Relaxed point defects in La2Ga4O9 (Pbam)

Each is one defect in a periodic cell, named by the atoms that it adds and removes. Nearby atoms may have rearranged, and its site needn't be the most stable one. Unless it was free, the lattice is the bulk crystal's, which may come from another functional.

O in place of one La atom (Ga16La7O37, charge +3, atomic moments summing to 1.7 μB), loosely relaxed in r2SCAN:
60
Lattice="7.7458 0 5.8751 -7.7458 0 5.8751 0 -8.6929 5.8751" pbc="T T T"
Ga 1.038 -2.91 2.784
O -1.272 -0.587 2.954
O -4.098 -0.15 3.765
O -3.009 -2.665 4.444
O 0.639 -2.056 4.391
Ga -0.147 -0.125 4.446
O -2.697 -4.851 5.86
O 2.601 -3.813 5.893
La -1.105 -3.037 5.876
La -4.856 -1.578 5.855
La 2.533 -1.55 5.932
O -1.409 -0.58 5.9
O 6.779 -0.25 5.891
O 1.785 -6.468 6.182
O 2.757 -6.249 7.17
Ga -4 -4.43 7.316
Ga 3.866 -4.063 7.335
O 4.556 -2.192 7.304
O -6.828 -1.663 7.264
Ga -0.147 -0.142 7.331
O -2.998 -2.707 7.373
O 0.604 -2.032 7.399
Ga -0.069 -8.59 7.532
O -0.838 -6.725 7.465
O -3.896 -0.015 7.871
O 4.886 -5.119 8.62
Ga -2.849 -1.388 8.647
Ga 2.781 -7.475 8.753
Ga -4.776 -7.352 8.778
O -5.095 -3.859 8.808
O 2.655 -3.756 8.818
O -1.241 -0.501 8.847
O 1.099 -8.116 8.939
Ga -0.959 -5.785 9.005
O -2.882 -5.191 9.011
Ga 1.01 -2.927 8.982
Ga 4.865 -1.443 8.96
O -0.158 -4.236 9.679
O -3.705 -6.138 9.823
O 7.004 -6.64 10.165
O 3.164 -6.485 10.238
Ga 3.834 -4.468 10.182
Ga -3.927 -3.974 10.34
O -3.259 -2.135 10.286
O 0.886 -1.627 10.339
O -0.829 -6.895 10.451
La 5.223 -7.088 11.679
La 1.15 -5.988 11.684
O -2.661 -4.587 11.739
O 2.577 -3.983 11.703
O 1.109 -8.39 11.793
O -6.105 -7.768 11.787
La -1.054 -2.71 11.794
La -2.648 -7.099 11.914
O 3.188 -6.436 13.1
O -0.683 -6.857 13.165
O -0.154 -4.16 13.791
Ga -1.045 -5.628 14.53
O 1.199 -7.995 14.673
Ga -0.053 -8.532 16.039

O in place of one La atom (Ga16La7O37, charge +4, atomic moments summing to 2.6 μB), relaxed in r2SCAN:
60
Lattice="7.7458 0 5.8751 -7.7458 0 5.8751 0 -8.6929 5.8751" pbc="T T T"
Ga 0.997 -2.87 2.851
O -1.265 -0.604 3.052
O -3.192 -2.411 4.441
O 0.702 -2.056 4.487
Ga -0.091 -0.129 4.509
O -2.697 -4.814 5.81
O 2.745 -3.958 5.862
La -1.143 -2.942 5.871
O 6.774 -0.214 5.918
O -1.357 -0.558 5.986
La -4.923 -1.599 6.053
La 2.605 -1.523 6.153
O 1.843 -6.486 6.258
O 2.831 -6.273 7.245
Ga -4.045 -4.395 7.284
O 4.733 -2.493 7.286
O -6.906 -1.636 7.326
Ga 3.891 -4.204 7.422
O -2.971 -2.727 7.437
O 0.615 -2.052 7.444
Ga -0.108 -0.032 7.42
O -0.898 -6.71 7.473
Ga -0.144 -8.552 7.602
O -3.9 -0.056 7.948
O 3.719 -0.151 7.971
O 4.929 -5.103 8.734
Ga -2.81 -1.382 8.714
Ga 2.784 -7.501 8.821
O -5.097 -3.76 8.779
O 2.626 -3.817 8.803
Ga 4.854 -1.425 8.785
O -1.217 -0.479 8.913
O 1.077 -8.084 8.966
Ga -1.012 -5.799 9.033
Ga 0.993 -2.959 9.019
O -2.983 -5.34 9.08
O -0.216 -4.245 9.718
O -3.746 -6.423 9.778
O 7.22 -6.524 10.179
Ga 3.826 -4.37 10.213
Ga -3.889 -3.936 10.212
O 3.174 -6.506 10.286
O -3.203 -2.157 10.347
O 0.949 -1.678 10.396
O -0.848 -6.911 10.47
La 1.106 -5.94 11.629
O -2.797 -4.703 11.69
O 2.548 -3.913 11.675
O -5.946 -7.762 11.773
La 5.091 -7.102 11.805
La -1.032 -2.716 11.823
O 1.157 -8.359 11.866
La -2.66 -7.2 11.938
O 3.059 -6.207 13.039
O -0.764 -6.8 13.146
O -0.128 -4.13 13.778
Ga 2.837 -7.348 14.434
Ga -1.015 -5.582 14.505
O 1.115 -7.892 14.782
Ga 0.033 -8.661 16.112
